Relaxed point defects in Ge4TeSe3 (Pmn21)

Each is one defect in a periodic cell, named by the atoms that it adds and removes. Nearby atoms may have rearranged, and its site needn't be the most stable one. Unless it was free, the lattice is the bulk crystal's, which may come from another functional.

Bi in place of one Te atom (BiGe32Se24Te7, charge -1), loosely relaxed in r2SCAN+rVV10:
64
Lattice="0 0 -11.6452 11.4305 0 -5.8226 0 -11.6346 -5.8226" pbc="T T T"
Ge 8.5 -9.988 -20.613
Ge 11.407 -7.295 -20.595
Bi 11.355 -10.148 -20.238
Ge 5.885 -10.209 -17.65
Ge 8.68 -7.465 -17.686
Se 2.777 -10.064 -17.341
Se 8.49 -10.013 -17.35
Te 5.649 -7.206 -17.349
Se 11.367 -7.177 -17.323
Se 8.503 -4.197 -17.345
Se 11.38 -1.397 -17.342
Ge 2.828 -9.962 -14.782
Ge 8.498 -10.01 -14.754
Ge 11.396 -7.266 -14.759
Ge 8.494 -4.172 -14.761
Ge 11.404 -1.387 -14.8
Ge 2.895 -4.19 -14.732
Ge 5.684 -7.08 -14.601
Ge 5.701 -1.249 -14.596
Se 5.737 -10.249 -14.403
Te 11.391 -10.158 -14.411
Se 2.859 -7.366 -14.396
Se 8.541 -7.395 -14.41
Se 5.719 -4.435 -14.4
Te 11.411 -4.368 -14.427
Se 8.532 -1.558 -14.42
Ge 5.881 -10.203 -11.845
Ge 2.822 -7.486 -11.838
Ge 8.679 -7.476 -11.834
Ge 5.89 -4.403 -11.834
Ge 2.832 -1.664 -11.846
Ge 8.688 -1.645 -11.846
Ge 0.18 -4.602 -11.656
Ge 0.199 -10.448 -11.638
Se 2.783 -10.046 -11.463
Se 8.489 -10.036 -11.545
Te 5.651 -7.203 -11.525
Se 11.377 -7.173 -11.504
Se 2.78 -4.236 -11.487
Se 8.499 -4.207 -11.513
Te 5.658 -1.391 -11.52
Se 11.369 -1.388 -11.452
Ge 2.883 -9.996 -8.883
Ge 2.895 -4.168 -8.912
Ge 8.488 -4.201 -8.931
Ge 11.404 -1.431 -8.899
Ge 5.734 -7.088 -8.779
Ge 5.716 -1.243 -8.776
Se 5.698 -10.249 -8.569
Se 2.867 -7.391 -8.57
Se 8.529 -7.367 -8.597
Se 5.727 -4.441 -8.578
Te 11.41 -4.338 -8.599
Se 2.856 -1.564 -8.59
Se 8.548 -1.58 -8.591
Ge 2.818 -7.491 -6.009
Ge 5.897 -4.398 -6.01
Ge 2.826 -1.671 -6.018
Ge 8.685 -1.636 -6.025
Ge 0.202 -10.465 -5.824
Ge 0.176 -4.59 -5.838
Se 2.78 -4.241 -5.659
Te 5.654 -1.388 -5.703
Se 2.861 -1.586 -2.758

Bi in place of one Te atom (BiGe32Se24Te7, charge +1), relaxed in r2SCAN+rVV10:
64
Lattice="0 0 -11.6452 11.4305 0 -5.8226 0 -11.6346 -5.8226" pbc="T T T"
Ge 8.472 -9.968 -20.6
Ge 11.418 -7.279 -20.592
Bi 11.422 -10.197 -20.249
Ge 5.89 -10.235 -17.669
Ge 8.67 -7.462 -17.678
Se 2.818 -10.058 -17.318
Se 8.495 -10.025 -17.325
Te 5.648 -7.217 -17.347
Se 11.383 -7.188 -17.307
Se 8.49 -4.23 -17.331
Se 11.385 -1.42 -17.323
Ge 8.444 -10.016 -14.762
Ge 11.422 -7.254 -14.767
Ge 8.454 -4.186 -14.758
Ge 11.349 -1.476 -14.775
Ge 2.891 -9.904 -14.749
Ge 2.859 -4.164 -14.743
Ge 5.713 -7.036 -14.585
Ge 5.703 -1.25 -14.611
Se 5.759 -10.241 -14.399
Te 11.415 -10.192 -14.38
Se 2.851 -7.356 -14.413
Se 8.537 -7.404 -14.387
Se 5.719 -4.419 -14.403
Te 11.405 -4.386 -14.423
Se 8.549 -1.556 -14.417
Ge 5.889 -10.209 -11.828
Ge 2.803 -7.487 -11.831
Ge 8.647 -7.441 -11.821
Ge 5.899 -4.394 -11.841
Ge 2.819 -1.679 -11.836
Ge 8.674 -1.612 -11.841
Ge 0.195 -10.432 -11.652
Ge 0.2 -4.603 -11.654
Se 2.724 -10.079 -11.459
Se 8.488 -10.022 -11.519
Te 5.634 -7.208 -11.511
Se 11.363 -7.187 -11.483
Se 2.785 -4.26 -11.489
Se 8.511 -4.18 -11.516
Te 5.658 -1.39 -11.523
Se 11.413 -1.321 -11.454
Ge 2.877 -9.984 -8.9
Ge 2.894 -4.159 -8.919
Ge 8.467 -4.179 -8.945
Ge 11.42 -1.446 -8.919
Ge 5.707 -7.071 -8.765
Ge 5.699 -1.261 -8.767
Se 5.705 -10.249 -8.589
Se 2.829 -7.385 -8.582
Se 8.518 -7.359 -8.594
Se 5.717 -4.411 -8.563
Te 11.401 -4.344 -8.587
Se 2.854 -1.583 -8.58
Se 8.538 -1.564 -8.579
Ge 2.831 -7.496 -6.03
Ge 5.88 -4.403 -5.996
Ge 2.857 -1.686 -6.028
Ge 8.672 -1.668 -6.026
Ge 0.212 -10.462 -5.832
Ge 0.168 -4.593 -5.805
Se 2.77 -4.26 -5.655
Te 5.677 -1.385 -5.701
Se 2.815 -1.535 -2.759

Bi in place of one Te atom (BiGe32Se24Te7, atomic moments summing to 0.7 μB), loosely relaxed in r2SCAN+rVV10:
64
Lattice="0 0 -11.6452 11.4305 0 -5.8226 0 -11.6346 -5.8226" pbc="T T T"
Ge 8.478 -9.985 -20.607
Ge 11.424 -7.286 -20.598
Bi 11.384 -10.171 -20.233
Ge 5.894 -10.221 -17.659
Ge 8.671 -7.468 -17.69
Te 5.648 -7.206 -17.353
Se 2.794 -10.076 -17.35
Se 8.495 -10.018 -17.34
Se 11.374 -7.187 -17.318
Se 8.497 -4.206 -17.344
Se 11.386 -1.402 -17.341
Ge 8.473 -10.017 -14.758
Ge 2.866 -9.936 -14.778
Ge 11.409 -7.255 -14.768
Ge 8.475 -4.17 -14.761
Ge 11.383 -1.436 -14.79
Ge 2.888 -4.182 -14.74
Ge 5.687 -7.065 -14.595
Ge 5.704 -1.257 -14.603
Se 5.748 -10.247 -14.406
Te 11.407 -10.167 -14.397
Se 2.856 -7.362 -14.395
Se 8.542 -7.4 -14.405
Se 5.716 -4.429 -14.401
Te 11.412 -4.369 -14.428
Se 8.54 -1.55 -14.42
Ge 5.879 -10.206 -11.84
Ge 2.814 -7.488 -11.833
Ge 8.66 -7.461 -11.826
Ge 5.895 -4.398 -11.839
Ge 2.83 -1.673 -11.841
Ge 8.678 -1.635 -11.843
Ge 0.19 -4.613 -11.653
Ge 0.204 -10.443 -11.643
Se 2.758 -10.064 -11.473
Se 8.481 -10.03 -11.538
Te 5.641 -7.201 -11.521
Se 11.376 -7.167 -11.503
Se 2.785 -4.246 -11.496
Se 8.503 -4.196 -11.517
Te 5.654 -1.39 -11.526
Se 11.389 -1.349 -11.454
Ge 2.889 -9.995 -8.895
Ge 2.896 -4.162 -8.922
Ge 8.479 -4.196 -8.94
Ge 11.408 -1.435 -8.912
Ge 5.725 -7.074 -8.775
Ge 5.717 -1.254 -8.778
Se 5.7 -10.248 -8.582
Se 2.852 -7.394 -8.568
Se 8.529 -7.364 -8.598
Se 5.721 -4.423 -8.569
Te 11.408 -4.342 -8.596
Se 2.856 -1.561 -8.587
Se 8.547 -1.579 -8.587
Ge 2.827 -7.501 -6.006
Ge 5.887 -4.4 -6.003
Ge 2.838 -1.682 -6.018
Ge 8.675 -1.647 -6.024
Ge 0.198 -10.457 -5.822
Ge 0.172 -4.586 -5.82
Se 2.778 -4.253 -5.665
Te 5.671 -1.389 -5.705
Se 2.846 -1.566 -2.757
